Relaxed structures from a DFT study of interstitial H in amorphous In-Ga-Zn oxide (In:Ga:Zn = 1:3:6)

They can include metastable forms and reference structures, such as a clean host or a free molecule. Learned potentials proposed many of the starting structures, and made any amorphous part.

A periodic cell (Ga21HIn7O84Zn42, charge +1), relaxed in r2SCAN:
155
Lattice="12.5287 0 0 0 12.5287 0 0 0 12.5287" pbc="T T T"
O 2.931 1.763 0.01
Zn 9.224 4.317 0.032
O 1.302 4.857 0.026
O 10.362 5.955 0.065
O 4.671 6.963 0.16
Zn 11.621 1.786 0.335
O 4.619 11.839 0.349
In 8.443 8.844 0.512
Ga 9.391 12.156 0.615
O 7.406 5.144 0.783
O 6.538 1.811 0.928
O 10.439 3.156 0.97
O 3.184 9.172 0.96
O 6.598 9.649 1.041
Zn 4.078 5.247 1.166
O 9.677 10.417 1.246
Ga 6.436 3.6 1.318
Zn 4.994 8.485 1.357
O 0.143 9.96 1.507
Zn 4.841 0.708 1.664
O 0.219 0.932 1.71
Zn 1.92 2.08 1.667
Zn 1.391 8.334 1.666
O 0.01 6.615 1.787
Zn 1.074 11.702 1.797
Ga 1.153 5.157 1.868
O 9.339 0.629 2.131
Zn 10.629 6.743 2.063
O 8.74 7.548 2.065
O 2.747 6.012 2.206
O 5.141 4.155 2.531
Ga 11.124 10.172 2.478
Zn 7.885 5.865 2.564
O 3.421 1.428 2.735
Ga 9.917 3.399 2.692
O 1.033 3.539 2.652
Zn 6.915 10.737 2.689
O 6.342 12.475 2.746
Ga 7.69 1.194 2.78
O 7.989 3.116 2.75
Zn 11.196 0.791 2.995
O 9.819 5.216 3.058
O 4.899 7.948 3.181
O 10.911 8.569 3.332
O 2.006 11.453 3.54
Ga 3.373 7.02 3.607
O 1.899 8.151 3.646
O 11.37 11.547 3.66
Zn 8.996 8.539 3.821
O 10.93 2.464 3.943
Ga 2.753 0.519 4.141
O 7.496 9.676 4.079
Ga 5.309 4.706 4.226
O 7.009 5.462 4.251
Zn 0.012 8.139 4.43
Zn 5.726 8.999 4.539
Zn 2.511 9.831 4.513
O 7.863 1.379 4.668
In 0.606 3.094 4.651
Zn 7.669 3.378 4.78
O 1.155 1.118 4.896
Zn 9.98 5.69 4.943
O 4.15 5.922 4.873
Zn 0.291 11.752 4.938
O 11.671 6.66 5.303
O 1.582 4.88 5.379
O 8.986 7.386 5.389
O 0.7 9.736 5.433
O 4.202 9.934 5.42
O 4.024 0.426 5.467
O 5.705 3.346 5.553
Zn 7.156 6.742 5.718
O 9.116 4.11 5.806
Zn 10.364 2.551 5.908
Ga 8.061 0.289 6.114
Ga 5.128 1.677 6.184
O 11.894 3.704 6.247
Ga 0.074 5.434 6.305
Zn 3.005 5.616 6.431
O 6.353 8.419 6.353
O 8.738 11.142 6.411
Zn 4.709 11.485 6.548
Zn 7.915 9.489 6.642
Zn 10.265 7.757 6.81
O 6.357 0.411 6.902
O 9.585 1.086 6.929
Zn 4.506 8.717 7.047
O 12.363 11.797 6.997
Ga 0.276 9.943 7.207
Zn 10.39 11.669 7.326
Zn 5.798 4.324 7.439
O 7.137 5.771 7.387
O 3.469 7.213 7.438
O 11.149 9.279 7.588
O 10.54 6.021 7.709
O 3.918 4.588 7.846
In 9 4.621 7.841
O 0.717 6.337 7.803
O 4.469 1.935 7.903
Zn 0.764 0.563 8.162
O 1.327 2.494 8.184
O 8.696 8.494 8.215
O 4.387 10.476 8.179
O 1.5 9.471 8.439
Ga 3.082 3.002 8.48
O 7.176 3.315 8.459
Zn 1.966 7.638 8.597
Zn 6.176 1.511 8.845
Zn 9.469 1.582 8.864
O 10.227 3.329 8.935
Ga 11.847 6.162 8.973
In 7.297 7.184 8.99
Zn 4.326 6.261 9.094
O 11.526 0.899 9.265
O 5.456 7.999 9.275
Zn 2.607 10.792 9.258
O 9.73 11.306 9.284
In 12.204 2.967 9.431
In 10.273 9.202 9.565
O 1.951 12.51 9.562
O 7.868 0.96 9.741
Ga 5.129 9.729 9.72
O 8.532 5.598 9.825
Zn 7.97 11.588 9.956
Ga 7.268 4.175 10.096
O 5.929 5.458 10.104
O 0.034 4.938 10.168
O 2.74 6.687 10.185
O 11.311 7.384 10.24
O 3.092 3.441 10.268
Ga 11.115 12.046 10.397
O 6.522 10.551 10.476
O 11.739 10.355 10.648
Zn 2.051 4.977 10.743
O 5.561 1.764 10.751
O 3.589 9.799 10.8
Zn 9.584 6.665 11.011
O 8.779 8.441 11.079
Zn 1.863 0.699 11.318
O 0.363 2.273 11.401
O 8.014 3.215 11.457
Ga 7.204 1.508 11.617
Ga 4.176 2.672 11.554
Zn 3.072 7.86 11.739
H 0.839 3.033 11.797
O 10.693 0.255 12.026
Zn 5.991 5.822 11.977
In 12.38 6.37 12.031
Zn 0.394 9.89 12.019
O 7.858 12.294 12.13
O 1.094 8.056 12.162
Zn 6.254 11.144 12.297
O 1.646 11.5 12.377
O 5.003 4.041 12.495
Ga 3.297 10.693 12.464

A periodic cell (Ga21HIn7O84Zn42, charge +1), relaxed in HSE06:
155
Lattice="12.5287 0 0 0 12.5287 0 0 0 12.5287" pbc="T T T"
Zn 9.224 4.307 0.027
O 1.275 4.865 0.014
O 10.362 5.948 0.044
O 4.679 6.957 0.165
Zn 11.615 1.784 0.327
O 4.624 11.816 0.366
In 8.462 8.857 0.532
Ga 9.382 12.164 0.618
O 7.402 5.129 0.785
O 6.533 1.817 0.918
O 3.183 9.159 0.94
O 10.433 3.152 0.974
O 6.613 9.645 1.032
Zn 4.094 5.261 1.182
Ga 6.426 3.596 1.312
O 9.667 10.434 1.269
Zn 4.997 8.483 1.353
O 0.132 9.968 1.507
Zn 4.863 0.694 1.671
O 0.223 0.935 1.7
Zn 1.928 2.079 1.667
Zn 1.376 8.335 1.66
O -0.001 6.605 1.778
Zn 1.072 11.702 1.8
Ga 1.147 5.157 1.853
O 9.345 0.635 2.13
Zn 10.622 6.722 2.053
O 8.746 7.542 2.058
O 2.736 6.014 2.197
O 5.147 4.158 2.531
Ga 11.123 10.181 2.486
Zn 7.891 5.852 2.559
O 3.424 1.406 2.727
Ga 9.913 3.393 2.692
O 1.044 3.549 2.654
Zn 6.934 10.737 2.675
O 6.372 12.48 2.75
Ga 7.711 1.194 2.804
O 7.991 3.108 2.757
Zn 11.207 0.795 2.99
O 9.817 5.207 3.063
O 4.881 7.961 3.18
O 10.909 8.583 3.335
Ga 3.363 7.024 3.592
O 1.893 8.152 3.642
O 2.001 11.459 3.555
O 11.38 11.555 3.66
Zn 8.996 8.53 3.823
O 10.929 2.466 3.935
Ga 2.75 0.525 4.143
O 7.49 9.666 4.064
Ga 5.308 4.706 4.224
O 7.002 5.463 4.248
Zn 0.003 8.145 4.436
Zn 5.725 8.999 4.541
Zn 2.505 9.829 4.514
In 0.614 3.103 4.643
O 7.88 1.381 4.683
Zn 7.668 3.383 4.783
O 4.137 5.916 4.848
O 1.159 1.137 4.886
Zn 9.992 5.683 4.949
Zn 0.295 11.751 4.944
O 11.683 6.652 5.309
O 1.592 4.86 5.396
O 8.999 7.385 5.396
O 0.699 9.733 5.445
O 4.201 9.934 5.422
O 4.014 0.437 5.473
O 5.699 3.343 5.545
Zn 7.176 6.736 5.72
O 9.115 4.107 5.817
Zn 10.363 2.549 5.894
Ga 8.058 0.293 6.125
Ga 5.122 1.68 6.185
O 11.894 3.711 6.218
Ga 0.089 5.428 6.304
O 6.36 8.412 6.35
Zn 3.025 5.616 6.426
O 8.724 11.145 6.417
Zn 4.701 11.486 6.542
Zn 7.921 9.482 6.662
Zn 10.274 7.746 6.824
O 6.351 0.42 6.896
O 9.583 1.086 6.934
Zn 4.513 8.717 7.043
O 12.36 11.795 7.002
Ga 0.268 9.946 7.213
Zn 10.381 11.673 7.33
Zn 5.799 4.308 7.441
O 7.143 5.757 7.384
O 3.472 7.216 7.438
O 11.147 9.277 7.6
O 10.533 6.013 7.716
O 3.921 4.589 7.847
In 9.005 4.617 7.843
O 0.706 6.332 7.804
O 4.467 1.953 7.896
Zn 0.76 0.562 8.18
O 1.321 2.5 8.203
O 8.695 8.49 8.237
O 4.398 10.47 8.178
O 1.498 9.471 8.431
Ga 3.076 3.011 8.481
O 7.185 3.318 8.461
Zn 1.963 7.634 8.585
Zn 6.168 1.519 8.852
Zn 9.463 1.59 8.863
O 10.232 3.332 8.933
Ga 11.841 6.154 8.972
In 7.292 7.17 8.957
Zn 4.32 6.267 9.099
O 11.523 0.899 9.278
O 5.476 7.995 9.28
Zn 2.615 10.782 9.253
O 9.73 11.302 9.292
In 12.199 2.963 9.438
In 10.28 9.206 9.573
O 1.958 12.501 9.561
O 7.862 0.966 9.744
Ga 5.136 9.723 9.717
O 8.525 5.614 9.821
Zn 7.971 11.599 9.963
Ga 7.275 4.183 10.089
O 5.934 5.453 10.099
O 0.026 4.931 10.16
O 2.735 6.689 10.187
O 11.313 7.381 10.23
O 3.097 3.454 10.264
Ga 11.106 12.044 10.4
O 6.519 10.557 10.466
O 11.736 10.36 10.649
Zn 2.036 4.978 10.735
O 5.553 1.764 10.754
O 3.601 9.803 10.796
Zn 9.581 6.688 11.003
O 8.83 8.477 11.118
Zn 1.868 0.69 11.317
O 0.352 2.282 11.399
O 8.007 3.218 11.447
Ga 7.194 1.516 11.615
Ga 4.172 2.68 11.55
Zn 3.063 7.855 11.743
H 0.822 3.041 11.792
O 10.684 0.247 12.028
Zn 5.982 5.808 11.971
In 12.368 6.37 12.027
Zn 0.391 9.892 12.022
O 7.854 12.305 12.133
O 1.074 8.049 12.162
Zn 6.257 11.137 12.287
O 1.657 11.491 12.381
O 2.925 1.774 12.523
O 4.995 4.04 12.5
Ga 3.302 10.685 12.46

A periodic cell (Ga21HIn7O84Zn42, charge +1), relaxed in r2SCAN:
155
Lattice="12.5287 0 0 0 12.5287 0 0 0 12.5287" pbc="T T T"
O 4.607 7.075 0.021
O 4.919 4.117 0.06
Zn 9.254 4.313 0.066
O 10.448 5.95 0.1
Zn 11.651 1.802 0.25
O 1.639 5.073 0.15
O 4.629 11.978 0.244
In 8.44 8.831 0.498
Zn 3.604 5.445 0.611
Ga 9.405 12.149 0.597
O 7.36 5.14 0.833
O 6.563 1.863 0.914
O 10.505 3.167 0.968
O 3.206 9.296 0.979
O 6.602 9.669 1.016
O 9.681 10.403 1.229
Zn 4.982 8.525 1.328
Ga 6.321 3.635 1.373
O 0.15 9.982 1.489
Zn 4.925 0.74 1.685
O 0.198 0.929 1.681
Zn 1.875 2.069 1.676
Zn 1.435 8.422 1.672
O 0.096 6.63 1.801
Zn 1.089 11.721 1.807
Zn 10.681 6.75 2.043
O 8.761 7.536 2.049
O 9.361 0.618 2.113
Ga 1.229 5.204 2.05
O 2.931 5.819 2.348
Ga 11.128 10.16 2.467
O 3.348 1.262 2.614
Zn 7.936 5.845 2.587
Ga 9.993 3.405 2.696
O 0.979 3.534 2.659
Zn 7.004 10.746 2.668
O 6.413 12.475 2.689
Ga 7.728 1.239 2.762
O 8.104 3.127 2.766
O 5.193 3.646 2.775
Zn 11.195 0.783 2.968
O 9.895 5.23 3.056
O 4.974 7.97 3.144
O 10.953 8.539 3.305
Ga 3.486 7.01 3.601
O 1.972 8.116 3.615
O 1.981 11.42 3.568
O 11.368 11.535 3.644
Zn 9.034 8.504 3.816
O 10.971 2.448 3.962
Ga 2.766 0.489 4.132
O 7.564 9.683 4.054
Ga 5.312 4.643 4.221
O 7.007 5.452 4.238
Zn 0.056 8.097 4.414
Zn 5.787 9.027 4.511
Zn 2.539 9.801 4.521
O 7.839 1.374 4.657
In 0.602 3.067 4.674
Zn 7.675 3.379 4.76
O 1.183 1.107 4.893
Zn 10.013 5.685 4.941
O 4.25 5.937 4.904
Zn 0.3 11.731 4.906
O 11.714 6.643 5.333
O 4.049 0.451 5.443
O 1.584 4.865 5.381
O 9.014 7.367 5.394
O 0.722 9.686 5.417
O 4.246 9.946 5.393
O 5.744 3.361 5.648
Zn 7.164 6.727 5.716
O 9.121 4.128 5.806
Zn 10.349 2.559 5.905
Ga 8.034 0.283 6.097
Ga 5.115 1.702 6.22
O 11.905 3.668 6.287
O 6.396 8.435 6.318
Ga 0.081 5.396 6.352
Zn 3.042 5.589 6.394
O 8.747 11.156 6.426
Zn 4.755 11.496 6.519
Zn 7.965 9.483 6.657
Zn 10.299 7.718 6.821
O 6.338 0.407 6.911
O 9.54 1.111 6.912
O 12.364 11.802 6.941
Zn 4.564 8.713 7.019
Ga 0.26 9.959 7.172
Zn 10.391 11.761 7.347
Zn 5.835 4.344 7.44
O 7.154 5.815 7.426
O 3.483 7.224 7.375
O 11.18 9.235 7.591
O 10.606 5.993 7.74
In 9 4.659 7.839
O 4.443 1.952 7.94
O 3.948 4.62 7.858
O 0.761 6.202 7.887
Zn 0.774 0.577 8.118
O 1.334 2.518 8.216
O 8.723 8.476 8.218
O 4.408 10.481 8.155
Zn 1.925 7.669 8.392
O 1.506 9.498 8.394
Ga 3.076 3.065 8.533
O 7.188 3.344 8.496
Zn 9.401 1.604 8.838
Zn 6.162 1.551 8.859
O 10.188 3.331 8.924
Zn 4.368 6.251 9.048
O 11.455 0.84 9.121
Ga 11.873 6.09 9.059
In 7.328 7.211 9.067
O 5.449 8.005 9.233
Zn 2.633 10.813 9.19
O 9.709 11.27 9.283
In 12.14 2.927 9.395
O 1.952 12.508 9.514
In 10.302 9.187 9.555
O 7.841 0.961 9.745
Ga 5.141 9.739 9.699
O 8.575 5.619 9.848
Zn 7.965 11.591 9.96
Ga 7.3 4.215 10.125
O 2.742 6.786 10.091
O 5.96 5.502 10.173
O 3.13 3.583 10.3
O 12.503 4.89 10.334
H 2.275 5.963 10.297
O 11.365 7.392 10.261
Ga 11.101 12.055 10.355
O 6.535 10.524 10.486
O 11.762 10.372 10.616
O 5.596 1.837 10.772
O 3.595 9.841 10.786
Zn 9.661 6.648 11.047
O 8.775 8.393 11.067
Zn 1.723 0.69 11.271
O 0.289 2.149 11.258
Ga 4.225 2.736 11.546
O 8.066 3.239 11.462
Zn 1.561 3.572 11.503
Ga 7.24 1.543 11.635
Zn 3.059 8.027 11.662
O 10.683 0.247 11.988
In 12.494 6.358 12.037
Zn 0.391 9.93 12.009
Zn 5.999 5.851 12.064
O 7.863 12.31 12.126
O 1.137 8.099 12.167
Zn 6.256 11.174 12.295
O 2.763 1.99 12.425
Ga 3.32 10.793 12.445
O 1.647 11.544 12.37

A periodic cell (Ga21HIn7O84Zn42, charge +1), relaxed in HSE06:
155
Lattice="12.5287 0 0 0 12.5287 0 0 0 12.5287" pbc="T T T"
O 4.603 7.064 0.022
O 4.91 4.114 0.051
Zn 9.258 4.3 0.058
O 1.627 5.07 0.144
O 10.449 5.939 0.075
Zn 11.65 1.796 0.249
O 4.635 11.947 0.264
In 8.459 8.844 0.518
Zn 3.601 5.44 0.616
Ga 9.399 12.158 0.602
O 7.351 5.127 0.834
O 6.55 1.87 0.901
O 10.499 3.16 0.975
O 3.201 9.281 0.958
O 6.614 9.661 1.002
Zn 4.983 8.518 1.321
O 9.671 10.419 1.253
Ga 6.307 3.631 1.363
O 0.141 9.985 1.487
Zn 4.941 0.724 1.689
O 0.209 0.931 1.676
Zn 1.891 2.067 1.685
Zn 1.421 8.416 1.665
O 0.081 6.614 1.786
Zn 1.085 11.717 1.809
Ga 1.221 5.201 2.035
Zn 10.672 6.728 2.03
O 8.767 7.529 2.04
O 9.367 0.624 2.116
O 2.908 5.84 2.334
Ga 11.128 10.167 2.473
O 3.361 1.254 2.619
Zn 7.939 5.83 2.581
Zn 7.018 10.746 2.646
Ga 9.987 3.398 2.698
O 0.994 3.542 2.668
O 6.44 12.481 2.695
Ga 7.749 1.235 2.791
O 8.105 3.115 2.777
O 5.184 3.682 2.76
Zn 11.207 0.787 2.964
O 9.89 5.22 3.062
O 4.954 7.984 3.14
O 10.951 8.551 3.306
Ga 3.476 7.016 3.588
O 1.964 8.118 3.613
O 1.982 11.429 3.576
O 11.384 11.541 3.64
Zn 9.032 8.496 3.815
O 10.972 2.449 3.955
O 7.557 9.673 4.032
Ga 2.767 0.495 4.134
Ga 5.312 4.65 4.218
O 7.003 5.454 4.238
Zn 0.045 8.107 4.422
Zn 5.785 9.029 4.509
Zn 2.532 9.802 4.516
O 7.852 1.376 4.676
In 0.61 3.073 4.67
Zn 7.675 3.386 4.765
O 1.19 1.124 4.884
Zn 10.025 5.679 4.947
O 4.238 5.938 4.881
Zn 0.304 11.734 4.914
O 11.725 6.637 5.34
O 1.599 4.843 5.401
O 9.026 7.368 5.399
O 0.719 9.689 5.428
O 4.243 9.947 5.392
O 4.041 0.459 5.451
O 5.735 3.359 5.639
Zn 7.184 6.723 5.72
O 9.121 4.125 5.819
Zn 10.35 2.556 5.895
Ga 8.033 0.288 6.114
Ga 5.11 1.705 6.221
O 11.904 3.679 6.255
Ga 0.099 5.392 6.348
O 6.398 8.427 6.311
Zn 3.063 5.59 6.393
O 8.725 11.157 6.431
Zn 4.743 11.498 6.516
Zn 7.965 9.473 6.678
Zn 10.309 7.71 6.833
O 6.333 0.42 6.912
O 9.545 1.105 6.918
O 12.358 11.802 6.948
Zn 4.564 8.715 7.008
Ga 0.251 9.965 7.178
Zn 10.38 11.745 7.345
Zn 5.836 4.327 7.44
O 7.161 5.8 7.423
O 3.487 7.227 7.379
O 11.167 9.248 7.595
O 10.594 5.99 7.75
In 9.007 4.652 7.842
O 4.44 1.972 7.933
O 3.953 4.623 7.863
O 0.744 6.214 7.883
Zn 0.765 0.579 8.141
O 1.322 2.528 8.236
O 8.72 8.474 8.241
O 4.411 10.473 8.153
Zn 1.925 7.667 8.388
O 1.499 9.497 8.387
Ga 3.07 3.072 8.53
O 7.194 3.347 8.499
Zn 9.411 1.606 8.839
Zn 6.159 1.555 8.862
O 10.197 3.335 8.923
In 7.323 7.192 9.035
O 11.457 0.845 9.147
Ga 11.867 6.091 9.055
Zn 4.365 6.257 9.054
O 5.47 8.002 9.243
Zn 2.634 10.803 9.188
O 9.711 11.269 9.288
In 12.137 2.929 9.416
O 1.958 12.501 9.515
In 10.305 9.193 9.562
O 7.843 0.97 9.748
Ga 5.145 9.734 9.692
O 8.569 5.632 9.847
Zn 7.966 11.604 9.96
Ga 7.308 4.222 10.119
O 2.74 6.792 10.091
O 5.968 5.498 10.17
O 11.365 7.396 10.247
O 3.134 3.575 10.295
O 12.495 4.896 10.328
H 2.276 5.974 10.3
Ga 11.093 12.051 10.361
O 6.527 10.541 10.465
O 11.756 10.375 10.618
O 5.587 1.82 10.772
O 3.604 9.841 10.782
Zn 9.66 6.675 11.038
O 8.822 8.432 11.106
Zn 1.726 0.686 11.272
O 0.29 2.156 11.263
Ga 4.226 2.732 11.538
O 8.056 3.241 11.455
Zn 1.573 3.567 11.5
Ga 7.231 1.547 11.633
Zn 3.052 8.029 11.668
O 10.678 0.238 11.994
In 12.487 6.349 12.029
Zn 0.388 9.926 12.009
Zn 5.989 5.84 12.059
O 7.862 12.319 12.129
O 1.12 8.086 12.163
Zn 6.262 11.165 12.278
O 2.766 1.994 12.419
Ga 3.321 10.784 12.441
O 1.655 11.536 12.371

A periodic cell (Ga21HIn7O84Zn42, charge +1), relaxed in r2SCAN:
155
Lattice="12.5287 0 0 0 12.5287 0 0 0 12.5287" pbc="T T T"
Zn 9.291 4.343 0.008
O 1.609 5.09 0.136
O 10.437 5.973 0.054
O 4.651 6.991 0.152
Zn 11.665 1.821 0.255
O 4.625 11.956 0.293
In 8.458 8.862 0.52
Ga 9.411 12.168 0.614
O 7.452 5.172 0.796
O 6.547 1.838 0.908
O 10.478 3.164 0.949
O 3.215 9.253 0.949
O 6.601 9.67 1.033
Zn 3.992 5.252 1.106
Ga 6.471 3.625 1.318
O 9.683 10.433 1.264
Zn 4.985 8.508 1.385
O 0.154 9.963 1.462
Zn 4.923 0.713 1.704
O 0.228 0.942 1.671
Zn 1.882 2.089 1.678
Zn 1.438 8.393 1.667
O 0.074 6.672 1.77
Zn 1.079 11.702 1.806
Ga 1.216 5.236 1.98
Zn 10.683 6.761 2.025
O 9.372 0.646 2.127
O 8.793 7.565 2.064
O 2.841 5.969 2.385
O 5.144 4.127 2.5
Ga 11.152 10.166 2.467
O 3.404 1.388 2.643
O 0.995 3.571 2.64
Zn 7.96 5.884 2.574
O 8.034 3.137 2.726
Ga 9.967 3.416 2.672
Zn 6.998 10.74 2.678
O 6.413 12.477 2.728
Ga 7.739 1.219 2.785
Zn 11.228 0.808 2.971
O 9.897 5.233 3.054
O 4.944 7.984 3.205
O 10.97 8.57 3.342
O 2.016 11.442 3.544
O 1.939 8.193 3.634
O 11.411 11.559 3.621
Ga 3.432 7.075 3.722
Zn 9.063 8.533 3.841
O 10.943 2.47 3.939
Ga 2.761 0.521 4.101
O 7.576 9.686 4.065
Ga 5.335 4.706 4.176
O 7.05 5.447 4.219
Zn 0.075 8.141 4.456
Zn 5.782 9.078 4.528
Zn 2.553 9.828 4.592
O 7.845 1.417 4.664
In 0.609 3.106 4.653
Zn 7.695 3.42 4.767
O 1.167 1.131 4.853
Zn 10.068 5.692 4.945
O 4.268 5.931 4.918
Zn 0.31 11.751 4.924
O 4.041 0.504 5.415
O 1.618 4.844 5.407
O 11.746 6.67 5.363
O 9.029 7.358 5.391
O 4.293 10.047 5.363
O 0.72 9.758 5.451
O 5.718 3.39 5.558
Zn 7.172 6.75 5.671
O 9.135 4.143 5.809
Zn 10.362 2.572 5.904
Ga 8.036 0.317 6.105
Ga 5.119 1.74 6.176
O 11.895 3.71 6.25
O 6.383 8.421 6.318
Ga 0.131 5.417 6.364
Zn 3.035 5.71 6.414
O 8.692 11.168 6.431
Zn 4.703 11.556 6.515
O 3.067 7.595 6.749
Zn 7.932 9.489 6.68
Zn 10.276 7.74 6.839
O 6.346 0.488 6.918
O 9.565 1.105 6.894
Zn 4.548 8.71 7.032
O 12.336 11.82 6.965
Ga 0.247 9.971 7.211
Zn 10.367 11.682 7.323
Zn 5.751 4.386 7.408
O 7.11 5.796 7.362
O 11.102 9.319 7.564
O 10.588 6.021 7.748
In 8.977 4.693 7.831
O 4.428 1.993 7.889
O 3.85 4.638 7.854
O 0.788 6.193 7.93
Zn 0.709 0.576 8.148
O 4.322 10.604 8.146
O 1.259 2.52 8.22
O 8.66 8.463 8.238
Zn 2.004 7.689 8.321
Ga 2.999 3.003 8.435
O 7.094 3.376 8.49
O 1.392 9.49 8.517
Zn 6.167 1.55 8.823
Zn 9.427 1.581 8.816
O 10.13 3.348 8.924
In 7.155 7.206 8.956
O 5.352 8.178 9.042
Ga 11.871 6.114 9.053
O 11.429 0.876 9.173
Zn 2.558 10.817 9.226
O 9.703 11.288 9.279
In 12.085 2.956 9.44
O 1.933 0.021 9.516
H 4.057 7.541 9.571
In 10.265 9.197 9.563
O 7.856 0.982 9.738
Zn 4.013 5.335 9.739
Ga 5.114 9.889 9.656
O 8.489 5.675 9.82
O 3.203 7.086 9.894
Zn 7.97 11.61 9.964
Ga 7.29 4.226 10.115
O 3.201 3.594 10.246
O 5.927 5.521 10.187
O 11.341 7.414 10.243
O 12.433 4.886 10.327
Ga 11.082 12.059 10.375
O 6.533 10.566 10.487
O 11.727 10.378 10.643
O 5.575 1.73 10.746
O 3.609 9.899 10.785
Zn 9.619 6.684 11.008
O 8.795 8.453 11.099
Zn 1.687 0.683 11.285
O 0.313 2.184 11.272
O 8.024 3.249 11.468
Zn 1.587 3.609 11.525
Ga 7.238 1.523 11.607
Ga 4.258 2.664 11.559
Zn 3.104 7.942 11.737
O 10.682 0.273 12.004
In 12.498 6.356 12.003
Zn 0.415 9.896 11.975
Zn 6.068 5.89 12.087
O 1.173 8.077 12.104
O 7.869 12.309 12.134
Zn 6.254 11.17 12.307
O 2.762 2.01 12.402
Ga 3.319 10.774 12.444
O 1.648 11.54 12.372
O 5.029 4.075 12.474

A periodic cell (Ga21HIn7O84Zn42, charge +1), relaxed in HSE06:
155
Lattice="12.5287 0 0 0 12.5287 0 0 0 12.5287" pbc="T T T"
Zn 9.292 4.33 0.003
O 10.432 5.965 0.033
O 1.546 5.076 0.125
Zn 11.663 1.817 0.248
O 4.664 6.982 0.16
O 4.628 11.927 0.316
In 8.476 8.875 0.536
Ga 9.405 12.178 0.617
O 7.448 5.155 0.798
O 6.534 1.844 0.893
O 3.211 9.237 0.927
O 10.472 3.158 0.955
O 6.618 9.668 1.026
Zn 4.026 5.264 1.137
Ga 6.466 3.617 1.316
O 9.676 10.449 1.279
Zn 4.99 8.51 1.376
O 0.146 9.968 1.461
Zn 4.936 0.702 1.709
O 0.235 0.947 1.662
Zn 1.892 2.093 1.685
Zn 1.417 8.383 1.659
O 0.058 6.664 1.765
Zn 1.076 11.701 1.806
Ga 1.202 5.233 1.962
Zn 10.672 6.741 2.011
O 9.376 0.651 2.128
O 8.797 7.559 2.054
O 2.818 5.984 2.355
O 5.155 4.137 2.504
Ga 11.151 10.175 2.471
O 3.411 1.38 2.646
Zn 7.964 5.872 2.57
O 8.031 3.125 2.733
Ga 9.961 3.409 2.672
O 1.012 3.581 2.655
Zn 7.013 10.742 2.667
O 6.438 12.483 2.731
Ga 7.758 1.216 2.812
Zn 11.239 0.815 2.964
O 9.889 5.222 3.057
O 4.927 7.996 3.198
O 10.966 8.588 3.345
O 1.934 8.194 3.631
O 2.015 11.454 3.553
O 11.424 11.568 3.614
Ga 3.421 7.077 3.694
Zn 9.061 8.527 3.84
O 10.94 2.472 3.934
Ga 2.76 0.529 4.104
O 7.567 9.676 4.052
Ga 5.335 4.71 4.18
O 7.043 5.449 4.221
Zn 0.066 8.15 4.458
Zn 5.778 9.07 4.531
Zn 2.549 9.831 4.583
O 7.854 1.42 4.68
In 0.619 3.113 4.654
O 1.173 1.149 4.847
Zn 7.693 3.425 4.772
O 4.243 5.926 4.883
Zn 0.313 11.752 4.928
Zn 10.08 5.683 4.95
O 4.033 0.512 5.421
O 1.629 4.822 5.43
O 11.759 6.662 5.363
O 9.043 7.355 5.392
O 4.29 10.046 5.363
O 0.718 9.761 5.459
O 5.709 3.388 5.553
Zn 7.197 6.747 5.68
O 9.13 4.141 5.821
Zn 10.362 2.573 5.895
Ga 8.033 0.324 6.12
Ga 5.111 1.742 6.179
O 11.894 3.722 6.222
O 6.389 8.416 6.317
Ga 0.145 5.415 6.36
Zn 3.051 5.709 6.409
O 8.677 11.175 6.435
Zn 4.693 11.555 6.51
Zn 7.931 9.49 6.704
O 3.09 7.58 6.78
Zn 10.285 7.733 6.845
O 6.341 0.499 6.916
O 9.565 1.106 6.9
Zn 4.554 8.717 7.032
O 12.332 11.821 6.968
Ga 0.239 9.977 7.213
Zn 10.358 11.687 7.324
Zn 5.757 4.374 7.409
O 7.119 5.786 7.365
O 11.1 9.318 7.571
O 10.577 6.016 7.749
In 8.982 4.69 7.834
O 4.419 2.001 7.884
O 3.856 4.632 7.854
O 0.773 6.205 7.925
O 4.338 10.594 8.145
Zn 0.703 0.577 8.166
O 1.253 2.527 8.237
Zn 2.002 7.692 8.325
O 8.658 8.464 8.258
Ga 2.993 3.009 8.435
O 7.101 3.375 8.489
O 1.395 9.499 8.502
Zn 6.159 1.554 8.827
Zn 9.425 1.588 8.818
O 10.136 3.35 8.918
In 7.158 7.197 8.935
Ga 11.862 6.112 9.044
O 5.376 8.173 9.063
O 11.426 0.877 9.188
Zn 2.571 10.814 9.22
O 9.704 11.285 9.284
In 12.079 2.953 9.449
O 1.939 0.015 9.517
H 4.06 7.543 9.585
In 10.271 9.202 9.566
O 7.851 0.988 9.741
Zn 4.015 5.339 9.729
Ga 5.122 9.882 9.657
O 8.481 5.684 9.817
O 3.214 7.092 9.903
Zn 7.975 11.621 9.973
Ga 7.296 4.228 10.107
O 3.203 3.598 10.242
O 5.929 5.504 10.184
O 11.339 7.414 10.228
O 12.413 4.884 10.309
Ga 11.076 12.055 10.378
O 6.529 10.581 10.478
O 11.724 10.381 10.643
O 5.566 1.731 10.747
O 3.618 9.906 10.779
Zn 9.617 6.706 10.997
O 8.836 8.484 11.131
Zn 1.694 0.68 11.286
O 0.309 2.183 11.268
O 8.019 3.249 11.457
Zn 1.593 3.601 11.513
Ga 7.228 1.53 11.604
Ga 4.258 2.673 11.556
Zn 3.096 7.934 11.748
O 10.676 0.264 12.005
In 12.481 6.348 11.99
Zn 0.411 9.893 11.977
Zn 6.064 5.872 12.08
O 1.153 8.062 12.1
O 7.868 12.322 12.136
Zn 6.259 11.167 12.299
O 2.764 2.02 12.395
Ga 3.32 10.765 12.439
O 1.658 11.534 12.374
O 5.023 4.072 12.481
